Relaxed surfaces of Lu3Te2Li3O12 (Ia-3d)

Miller indices refer to the conventional cell with roughly a = 12.2 Å. A slab's termination, or an adsorbate's site, needn't be the most stable one. Unless it was free, the lattice is the bulk crystal's, which may come from another functional.

A (110) slab (24 Li, 24 Lu, 96 O and 16 Te atoms), relaxed in r2SCAN with the first 80 atoms held:
160
Lattice="10.5165 0 0 -3.5055 9.915 0 0 0 32.1677" pbc="T T F"
O -1.283 4.243 11.913
O 3.035 5.672 11.913
Lu 7.887 0 12.33
Li -0.876 2.479 12.33
Lu 0.876 4.958 12.33
Li 2.629 7.436 12.33
O 0.922 2.684 12.748
O 0.831 7.231 12.748
O 6.541 3.619 12.993
O 5.728 6.296 12.993
Li 4.382 0.62 13.404
O 3.345 2.161 13.435
Lu 4.382 4.338 13.404
Lu 7.887 5.577 13.404
O -1.593 7.754 13.435
Li -2.629 9.295 13.404
O 8.604 1.735 13.681
O 3.666 8.18 13.681
O 6.18 0.878 13.79
O 6.089 9.037 13.79
O 2.223 4.334 14.231
O -0.47 5.581 14.231
Te 1.753 2.479 14.477
Te 7.011 2.479 14.477
Te 0 7.436 14.477
Te 5.258 7.436 14.477
O 1.283 0.623 14.723
O 0.47 9.292 14.723
O 7.842 4.079 15.164
O 4.428 5.836 15.164
O 5.418 3.222 15.274
O 6.851 6.693 15.274
O 0.16 2.797 15.519
O 1.593 7.118 15.519
Lu 9.64 0.62 15.55
Li -0.876 4.338 15.55
Li 2.629 5.577 15.55
Lu 2.629 9.295 15.55
O 7.481 1.338 15.961
O 4.788 8.577 15.961
O 2.583 2.274 16.207
O -0.831 7.641 16.207
Lu 2.629 0 16.624
Li 4.382 2.479 16.624
Lu 6.135 4.958 16.624
Li -2.629 7.436 16.624
O 4.788 0.715 17.041
O -3.035 9.2 17.041
O -0.521 4.895 17.287
O 2.274 5.021 17.287
O 9.686 1.395 17.728
Li 7.887 1.859 17.697
Lu 0.876 3.098 17.697
Lu 0.876 6.817 17.697
Li 4.382 8.056 17.697
O 2.583 8.52 17.728
O 4.737 3.704 17.974
O 7.532 6.211 17.974
O 7.532 3.641 18.083
O 4.737 6.274 18.083
O 1.593 1.062 18.525
O 0.16 8.853 18.525
Te 0 0 18.77
Te 5.258 0 18.77
Te -1.753 4.958 18.77
Te 3.505 4.958 18.77
O 6.851 1.062 19.016
O 5.418 8.853 19.016
O 2.274 3.641 19.458
O -0.521 6.274 19.458
O -0.521 3.704 19.567
O 2.274 6.211 19.567
O 4.428 1.395 19.813
Li 2.629 1.859 19.844
Lu 6.135 3.098 19.844
Lu 6.135 6.817 19.844
Li -0.876 8.056 19.844
O -2.675 8.52 19.813
O 4.737 4.895 20.254
O 7.532 5.021 20.254
O 6.584 2.94 7.674
O 5.685 6.975 7.674
Li 4.879 2.514 8.104
Li 7.39 7.401 8.104
Lu 6.135 4.958 8.324
Lu 2.629 0 8.375
O 9.344 0.256 8.579
O 4.057 4.079 8.588
O 8.213 5.836 8.588
O 2.925 9.659 8.579
Lu 7.862 2.018 9.004
Lu 4.407 7.897 9.004
Li 0.773 3.157 9.123
Li 0.98 6.758 9.123
O 4.103 1.232 9.193
O -0.973 3.524 9.19
O 2.726 6.391 9.19
O -2.35 8.683 9.193
O 1.307 1.335 9.399
O 0.446 8.58 9.399
Te 10.44 0.031 10.1
O 7.172 3.964 10.107
O 5.097 5.951 10.107
Te 1.829 9.884 10.1
Te 3.482 4.944 10.167
Te -1.729 4.971 10.167
O 1.86 3.898 10.413
O -0.108 6.017 10.413
O 6.521 1.332 10.731
O 5.748 8.583 10.731
O 9.332 1.227 11.05
O 2.938 8.688 11.05
Lu 2.624 1.928 11.292
Li 6.092 3.073 11.276
O 4.256 3.502 11.282
O 8.014 6.413 11.282
Li 6.177 6.842 11.276
Lu -0.871 7.987 11.292
O 4.032 0.124 11.534
O -2.279 9.791 11.534
O 10.024 0.69 20.496
O 2.245 9.226 20.496
Lu 7.887 0 20.758
Li -0.76 2.449 20.909
Lu 0.876 4.958 20.904
Li 2.512 7.466 20.909
O 7.947 2.188 21.29
O 4.322 7.727 21.29
O 2.211 1.316 21.598
O -0.458 8.599 21.598
O 5.567 2.843 22.012
Li 4.409 4.293 22.029
Li 7.86 5.622 22.029
O 6.702 7.072 22.012
Lu 4.327 0.6 22.139
Lu -2.574 9.315 22.139
O 0.201 3.251 22.277
O 2.568 4.129 22.319
O -0.815 5.786 22.319
O 1.551 6.664 22.277
Te 7.182 2.493 22.972
Te 5.087 7.422 22.972
O 6.526 0.715 23.066
Te 1.844 2.46 23.137
Te -0.091 7.455 23.137
O 5.743 9.2 23.066
O 7.564 4.294 23.298
O 4.705 5.621 23.298
O 0.794 1 23.709
O 3.516 1.93 23.746
O -1.764 7.985 23.746
O 0.959 8.915 23.709
Lu -0.733 4.291 23.926
Lu 2.486 5.624 23.926
O 8.566 2.209 24.223
O 3.703 7.706 24.223
Li 9.618 0.685 24.292
Li 2.651 9.23 24.292
O 1.361 3.7 24.563
O 0.392 6.215 24.563

A (110) slab (24 Li, 24 Lu, 96 O and 16 Te atoms), relaxed in r2SCAN:
160
Lattice="10.5165 0 0 -3.5055 9.915 0 0 0 32.4134" pbc="T T F"
Te 6.349 3.453 7.496
Te -0.046 7.734 7.526
O 4.85 4.55 7.778
O 7.624 4.771 7.818
O 0.755 9.259 8.231
O 1.502 1.284 8.327
O -1.592 8.151 8.441
O 0.543 6.21 8.536
Li 10.101 1.018 8.686
O 8.845 2.356 8.699
O 2.212 2.469 8.666
O 3.298 7.469 8.693
Li 2.535 9.093 8.665
O 1.33 3.671 8.819
Lu 2.931 5.487 8.779
Lu -0.955 4.27 8.86
O 6.234 2.829 9.277
O 5.958 7.033 9.627
Li 7.73 7.413 9.697
Li 4.433 2.541 9.776
Lu -0.933 9.878 9.839
Lu 6.153 5.095 10.126
O 8.414 5.669 10.245
O 9.429 0.083 10.272
O 4.009 4.209 10.302
O 3.024 9.893 10.292
Lu 7.981 1.832 10.638
Lu 4.372 7.938 10.575
Li 0.997 3.078 10.745
Li 0.864 6.769 10.716
O -0.787 3.587 10.937
O 2.615 6.207 10.897
O 4.048 1.222 10.956
O -2.25 8.621 11.099
O 0.55 8.563 11.128
O 1.256 1.282 11.211
O 7.273 3.858 11.707
Te 1.789 9.9 11.802
O 5.021 5.964 11.867
Te 6.995 9.878 11.867
Te -1.675 4.942 11.98
Te 3.458 4.903 12.022
O 1.885 3.825 12.197
O -0.102 6.023 12.181
O 6.493 1.296 12.513
O 5.746 8.606 12.537
O 9.279 1.245 12.624
O 2.952 8.64 12.642
Lu 2.591 1.821 13.02
Li 6.152 3.052 12.981
O 4.308 3.486 13.013
O 7.95 6.328 12.973
Li 6.132 6.862 13.021
Lu -0.844 8.044 12.975
O 4.019 0.066 13.28
O -2.294 9.817 13.372
O -1.247 4.229 13.7
O 2.99 5.613 13.735
Li 9.643 2.433 14.025
Li 2.625 7.422 14.023
Lu 4.367 9.891 13.971
Lu 0.874 4.928 14.138
O 0.923 2.643 14.494
O 0.826 7.219 14.469
O 6.54 3.6 14.726
O 5.73 6.263 14.744
Li 4.389 0.576 15.065
Li -2.636 9.261 15.113
O 3.341 2.116 15.189
Lu 4.389 4.295 15.187
Lu 7.874 5.554 15.167
O -1.597 7.721 15.156
O 8.595 1.698 15.377
O 3.673 8.162 15.385
O 6.168 0.864 15.493
O 6.095 8.997 15.51
O 2.216 4.298 16.008
O -0.467 5.55 15.975
Te 1.75 2.447 16.221
Te 7.011 2.451 16.199
Te -0.003 7.405 16.192
Te 5.258 7.409 16.214
O 1.286 0.592 16.438
O 0.463 9.256 16.405
O 7.848 4.039 16.904
O 4.415 5.821 16.921
O 5.425 3.204 17.028
O 6.842 6.655 17.036
Lu 9.627 0.597 17.247
O 1.588 7.074 17.225
Lu 2.636 9.253 17.227
O 0.156 2.763 17.258
Li -0.883 4.304 17.301
Li 2.636 5.534 17.348
O 7.483 1.306 17.669
O 4.787 8.557 17.687
O 2.578 2.261 17.944
O -0.83 7.601 17.92
Lu -0.878 9.886 18.275
Li 4.377 2.465 18.39
Lu 6.119 4.933 18.443
Li 7.891 7.39 18.388
O 4.742 0.656 18.678
O -3 9.186 18.713
O -0.541 4.86 19.042
O 2.266 5.024 19.133
O 9.703 1.371 19.44
Li 7.885 1.904 19.392
Lu 0.909 3.087 19.439
Lu 0.838 6.779 19.394
Li 4.399 8.01 19.432
O 2.555 8.443 19.401
O 4.704 3.682 19.772
O 7.526 6.203 19.79
O 7.499 3.649 19.877
O 4.74 6.253 19.9
O 1.65 1.066 20.233
O 0.132 8.782 20.216
Te -3.428 9.899 20.433
Te 1.706 9.861 20.391
O 6.774 1.006 20.547
Te 8.748 4.921 20.546
Te 3.542 4.943 20.612
O 5.521 8.816 20.706
O -0.497 6.24 21.203
O 2.303 3.605 21.286
O -0.497 3.663 21.314
O 4.367 1.25 21.516
O 2.296 6.179 21.457
O -2.54 8.544 21.476
Li 2.617 1.811 21.697
Li -0.755 8.036 21.669
Lu 6.125 2.98 21.839
Lu 6.228 6.79 21.776
O 4.776 4.935 22.121
O 7.677 5.04 22.142
O 2.257 9.167 22.111
O 10.167 0.712 22.168
Lu 7.906 0.137 22.287
Lu 0.819 4.921 22.574
Li 2.68 7.499 22.637
Li 9.483 2.456 22.716
O 7.711 2.075 22.786
O 4.482 7.786 23.137
Lu 4.683 0.529 23.634
O -0.423 8.628 23.594
Lu -2.708 9.228 23.554
O 5.051 2.511 23.72
Li 4.288 4.135 23.748
Li 8.348 5.976 23.727
O 7.093 7.314 23.714
O 0.459 7.426 23.747
O 2.296 1.253 23.878
O 0.16 3.193 23.972
O -0.25 6.242 24.087
O 2.508 4.302 24.183
O 3.097 9.507 24.635
O 5.871 9.728 24.596
Te 1.707 2.776 24.887
Te 4.597 8.411 24.917

A (100) slab (24 Li, 24 Lu, 96 O and 16 Te atoms), relaxed in r2SCAN with the first 64 atoms held:
160
Lattice="12.1434 0 0 0 12.1434 0 0 0 26.7935" pbc="T T F"
O 0.312 0.66 11.192
O 11.831 5.412 11.192
O 5.759 6.731 11.192
O 6.384 11.484 11.192
O 8.795 1.25 11.782
O 3.348 4.822 11.782
O 9.42 7.321 11.782
O 2.724 10.894 11.782
O 4.822 2.376 12.13
O 7.321 3.696 12.13
O 1.25 8.448 12.13
O 10.894 9.767 12.13
Li 1.518 0 12.442
Lu 4.554 0 12.442
Li 7.59 0 12.442
Lu 10.625 0 12.442
Te 3.036 3.036 12.442
Te 9.108 3.036 12.442
Lu 1.518 6.072 12.442
Li 4.554 6.072 12.442
Lu 7.59 6.072 12.442
Li 10.625 6.072 12.442
Te 3.036 9.108 12.442
Te 9.108 9.108 12.442
O 10.894 2.376 12.754
O 1.25 3.696 12.754
O 7.321 8.448 12.754
O 4.822 9.767 12.754
O 2.724 1.25 13.102
O 9.42 4.822 13.102
O 3.348 7.321 13.102
O 8.795 10.894 13.102
O 6.384 0.66 13.692
O 5.759 5.412 13.692
O 11.831 6.731 13.692
O 0.312 11.484 13.692
Li 0 3.036 13.96
Lu 6.072 3.036 13.96
Lu 0 9.108 13.96
Li 6.072 9.108 13.96
O 8.448 2.724 14.228
O 3.696 3.348 14.228
O 9.767 8.795 14.228
O 2.376 9.42 14.228
O 10.357 0.312 14.818
O 1.786 5.759 14.818
O 7.858 6.384 14.818
O 4.285 11.831 14.818
O 0.66 1.786 15.166
O 11.484 4.285 15.166
O 5.412 7.858 15.166
O 6.731 10.357 15.166
Te 0 0 15.478
Te 6.072 0 15.478
Lu 3.036 1.518 15.478
Li 9.108 1.518 15.478
Li 3.036 4.554 15.478
Lu 9.108 4.554 15.478
Te 0 6.072 15.478
Te 6.072 6.072 15.478
Lu 3.036 7.59 15.478
Li 9.108 7.59 15.478
Li 3.036 10.625 15.478
Lu 9.108 10.625 15.478
O 5.537 0.83 7.761
Li 0 3.036 7.825
O 6.607 5.242 7.761
O 0.535 6.902 7.761
Li 6.072 9.108 7.825
O 11.608 11.314 7.761
O 8.252 2.897 8.144
Lu 6.072 3.036 8.123
O 3.892 3.174 8.144
O 9.964 8.969 8.144
Lu 0 9.108 8.123
O 2.18 9.246 8.144
O 1.751 0.353 8.844
O 10.393 5.719 8.844
O 4.321 6.425 8.844
O 7.823 11.791 8.844
O 11.425 1.796 9.008
O 0.718 4.276 9.008
O 6.79 7.867 9.008
O 5.353 10.348 9.008
Li 3.158 1.627 9.171
Li 8.986 4.444 9.171
Li 2.914 7.699 9.171
Li 9.229 10.516 9.171
Te 6.036 -0.001 9.374
Te 12.108 0.001 9.374
Te 0.036 6.071 9.374
Te 6.107 6.072 9.374
Lu 8.99 1.452 9.491
Lu 3.153 4.619 9.491
Lu 9.225 7.524 9.491
Lu 2.918 10.691 9.491
O 6.701 1.76 9.883
O 5.442 4.312 9.883
O 11.514 7.831 9.883
O 0.63 10.384 9.883
O 4.263 0.309 10.136
O 7.88 5.763 10.136
O 1.808 6.38 10.136
O 10.335 11.835 10.136
O 2.399 2.721 10.66
O 9.744 3.351 10.66
O 3.672 8.792 10.66
O 8.471 9.423 10.66
Lu 0 3.036 10.869
Lu 6.072 9.108 10.869
Li 6.072 3.036 10.993
Li 0 9.108 10.993
O 5.465 1.782 15.841
O 6.678 4.289 15.841
O 0.606 7.854 15.841
O 11.537 10.361 15.841
O 7.904 0.292 16.12
O 4.24 5.78 16.12
O 10.311 6.364 16.12
O 1.832 11.851 16.12
O 9.821 2.711 16.789
O 2.323 3.36 16.789
O 8.394 8.783 16.789
O 3.749 9.432 16.789
Lu 0 3.036 17.108
Lu 6.072 9.108 17.108
Li 6.072 3.036 17.183
Li 0 9.108 17.183
O 11.918 0.631 17.316
O 0.225 5.44 17.316
O 6.297 6.703 17.316
O 5.846 11.512 17.316
O 3.48 1.25 17.792
O 8.663 4.821 17.792
O 2.592 7.322 17.792
O 9.552 10.893 17.792
Lu 1.755 0.004 18.278
O 7.368 2.207 18.267
O 4.775 3.865 18.267
Lu 4.316 6.076 18.278
Lu 10.388 6.068 18.278
O 10.847 8.278 18.267
O 1.297 9.937 18.267
Lu 7.827 12.14 18.278
Li 4.63 0.003 18.468
Li 1.441 6.075 18.468
Li 7.513 6.068 18.468
Li 10.702 12.14 18.468
Te 9.127 2.971 18.552
Te 3.016 3.1 18.552
Te 9.088 9.043 18.552
Te 3.056 9.172 18.552
O 1.282 2.181 18.897
O 10.861 3.891 18.897
O 4.789 8.252 18.897
O 7.354 9.963 18.897
O 9.534 1.18 19.166
O 2.609 4.892 19.166
O 8.681 7.251 19.166
O 3.463 10.964 19.166
